Relaxed surfaces of SmAlO3 (Pnma)

Miller indices refer to the conventional cell with roughly a = 5.3 Å, b = 7.5 Å, c = 5.3 Å. A slab's termination, or an adsorbate's site, needn't be the most stable one. Unless it was free, the lattice is the bulk crystal's, which may come from another functional.

A (121) slab (16 Al, 48 O and 16 Sm atoms), relaxed in r2SCAN with the first 32 atoms held:
80
Lattice="7.4776 0 0 -0.0111 10.5696 0 0 0 25.725" pbc="T T F"
O 5.611 2.583 11.208
Sm 5.534 0.088 11.445
Sm 1.741 0.05 11.483
Al 0.006 2.634 11.541
Al 3.744 2.634 11.541
O 5.611 7.586 11.49
Al 0 7.919 11.541
Al 3.739 7.919 11.541
Sm 1.954 5.18 11.638
Sm 5.748 5.219 11.599
O 1.866 8.253 11.593
O 1.878 2.685 11.875
O 7.286 1.122 12.668
O 3.959 4.162 12.655
O 0.202 6.403 12.672
O 4.032 9.391 12.71
O 7.19 3.802 13.015
O 3.947 1.502 13.057
O 3.542 6.791 13.053
O 7.263 9.031 13.07
O 1.866 10.508 13.85
O 1.878 4.941 14.132
Sm 1.79 8.013 14.087
Sm 5.474 7.975 14.126
Sm 2.014 2.574 14.242
Al 0.006 5.274 14.184
Al 3.744 5.274 14.184
O 5.611 5.607 14.235
Al 0 10.559 14.184
Al 3.739 10.559 14.184
Sm 5.699 2.535 14.28
O 5.622 0.04 14.517
O 3.685 1.684 7.896
O 7.383 3.592 7.918
O 3.796 6.962 7.94
O 7.41 8.836 7.94
O 1.879 5.203 8.646
Sm 5.571 2.643 8.843
Sm 1.862 2.71 8.755
O 1.89 10.359 8.829
O 5.648 0.218 8.918
Sm 5.66 7.825 8.936
Sm 1.934 7.922 8.851
Al -0.004 10.326 8.949
Al 3.716 0.207 8.951
Al 0.056 5.072 8.975
Al 3.69 5.484 8.99
O 5.615 5.306 9.059
O 3.609 3.793 9.926
O 0.171 6.754 9.919
O 3.903 9.095 9.925
O 0.257 1.456 9.961
O 3.55 1.122 10.506
O 0.164 4.148 10.518
O 3.496 6.43 10.5
O 7.312 9.445 10.518
O 0.205 1.502 15.219
O 3.91 3.748 15.207
O 0.248 6.764 15.225
O 3.58 9.045 15.207
O 3.498 1.168 15.764
O 7.319 4.098 15.8
O 3.573 6.44 15.806
O 0.135 9.4 15.799
Al 0.055 7.71 16.735
O 5.607 7.888 16.666
Al 0.039 2.417 16.774
O 5.585 2.406 16.807
Al 3.749 2.867 16.776
Sm 5.562 5.369 16.789
Al 3.689 8.121 16.75
O 1.855 2.834 16.896
Sm 1.811 5.272 16.874
Sm 5.651 10.55 16.882
Sm 1.883 10.483 16.97
O 1.865 7.99 17.079
O 0.07 0.939 17.829
O 3.812 4.358 17.785
O 7.426 6.231 17.785
O 3.839 9.602 17.807

A (100) slab (8 Al, 24 O and 8 Sm atoms), relaxed in r2SCAN:
40
Lattice="5.2835 0 0 0 7.47 0 0 0 25.7564" pbc="T T F"
O 1.62 3.836 7.931
O 1.62 7.369 7.931
Sm 2.485 1.868 8.651
O 4.902 5.603 8.732
O 0.176 1.868 8.907
Al 0.134 3.826 8.974
Sm 2.599 5.603 8.986
Al 0.134 7.379 8.974
O 3.794 0.233 9.936
O 3.794 3.502 9.936
O 1.113 4.008 10.494
O 1.113 7.197 10.494
Sm 5.183 1.868 11.297
O 2.298 1.868 11.53
Al 2.648 3.763 11.52
O 2.993 5.603 11.475
Al 2.648 7.442 11.52
Sm 0.014 5.603 11.826
O 4.139 0.259 12.658
O 4.139 3.476 12.658
O 1.498 3.994 13.099
O 1.498 7.211 13.099
Sm 2.656 1.868 13.93
Al 0.006 0.028 14.237
Al 0.006 3.707 14.237
O 4.94 5.603 14.227
O 0.351 1.868 14.281
Sm 2.542 5.603 14.459
O 3.755 0.273 15.262
O 3.755 3.462 15.262
O 1.152 3.968 15.82
O 1.152 7.237 15.82
Al 2.776 0.091 16.782
Sm 5.241 1.868 16.77
Al 2.776 3.644 16.782
O 2.818 5.603 16.849
O 2.26 1.868 17.025
Sm 5.127 5.603 17.105
O 4.262 0.101 17.826
O 4.262 3.634 17.826

A (001) slab (8 Al, 24 O and 8 Sm atoms), relaxed in r2SCAN:
40
Lattice="5.2914 0 0 0 7.47 0 0 0 25.7487" pbc="T T F"
O 4.324 0.044 7.963
O 4.324 3.691 7.963
O 2.396 5.603 8.537
Sm 0.016 1.868 8.827
Sm 5.242 5.603 8.837
O 2.518 1.868 8.989
Al 2.805 3.814 8.966
Al 2.805 7.391 8.966
O 1.208 3.884 10.051
O 1.208 7.321 10.051
O 3.784 4.027 10.473
O 3.784 7.178 10.473
O 5.129 1.868 11.149
Sm 2.699 1.868 11.499
Sm 2.442 5.603 11.548
Al 5.271 0.025 11.55
Al 5.271 3.71 11.55
O 0.084 5.603 11.882
O 1.45 0.29 12.705
O 1.45 3.445 12.705
O 4.096 0.29 13.044
O 4.096 3.445 13.044
O 2.729 5.603 13.867
Al 2.625 0.025 14.198
Al 2.625 3.71 14.198
Sm 5.087 5.603 14.2
Sm 0.053 1.868 14.25
O 2.484 1.868 14.6
O 1.139 4.027 15.275
O 1.139 7.178 15.275
O 3.853 3.884 15.698
O 3.853 7.321 15.698
O 5.164 1.868 16.759
Al 0.159 3.814 16.782
Al 0.159 7.391 16.782
Sm 2.661 1.868 16.921
Sm 2.596 5.603 16.911
O 5.042 5.603 17.212
O 1.678 0.044 17.786
O 1.678 3.691 17.786

A (120) slab (16 Al, 48 O and 16 Sm atoms), relaxed in r2SCAN:
80
Lattice="5.2835 0 0 0 12.9537 0 0 0 27.3866" pbc="T T F"
O 3.199 11.761 7.549
O 1.846 5.351 7.717
Sm 2.617 9.806 8.32
Sm 2.66 3.42 8.447
O 4.876 3.494 8.487
O 0.396 9.951 8.498
Al 2.659 0.068 8.57
Al 2.665 6.562 8.622
O 3.987 7.696 8.607
O 1.453 1.334 8.738
O 4.047 0.873 9.296
O 1.399 7.522 9.388
Al 0.018 2.188 9.729
Sm 0.147 5.418 9.767
Al 5.235 8.656 9.765
Sm 5.188 11.773 9.796
O 3.13 5.424 9.933
O 2.2 11.963 9.97
O 3.771 9.805 10.315
O 1.326 3.466 10.433
O 3.904 3.006 10.857
O 1.174 9.669 10.989
O 4.872 7.535 11.312
O 0.393 1.126 11.379
Sm 2.693 1.069 11.422
Al 2.691 4.338 11.431
Sm 2.571 7.718 11.534
Al 2.609 10.816 11.453
O 1.404 5.643 11.949
O 4.092 11.938 11.86
O 4.05 5.156 12.395
O 1.456 11.832 12.508
Sm 5.262 3.16 12.818
Al 0.025 0.009 12.904
Al 5.261 6.484 12.868
O 3.01 9.689 12.92
O 2.284 3.268 12.952
Sm 0.032 9.829 13.003
O 3.889 1.15 13.423
O 1.19 7.805 13.536
O 3.832 7.341 13.851
O 1.247 1.041 13.964
Sm 2.674 5.317 14.384
O 4.926 11.878 14.435
Al 2.667 2.183 14.483
O 0.368 5.456 14.466
Al 2.619 8.661 14.518
Sm 2.62 11.986 14.568
O 4.097 3.313 14.878
O 1.408 9.99 14.992
O 4.046 9.503 15.438
O 1.45 3.207 15.526
Al 5.25 4.33 15.934
Sm 5.213 7.428 15.853
Sm 0.051 1.123 15.965
O 3.035 1.065 16.007
Al 0.049 10.808 15.955
O 2.23 7.61 16.074
O 3.816 5.477 16.397
O 1.262 12.14 16.529
O 3.968 11.679 16.953
O 1.129 5.34 17.072
O 4.841 3.182 17.416
O 0.488 9.722 17.454
Sm 2.546 3.372 17.591
Al 2.593 6.49 17.621
Sm 2.788 9.727 17.619
Al 2.66 0.004 17.657
O 4.041 7.623 17.998
O 1.405 1.319 18.091
O 4.095 0.858 18.649
Al 0.018 2.124 18.817
O 1.345 7.45 18.78
Al 0.023 8.583 18.765
O 3.037 5.194 18.889
Sm 0.019 11.726 18.939
O 2.234 11.651 18.899
Sm 5.259 5.339 19.067
O 4.487 9.795 19.67
O 0.557 3.384 19.837
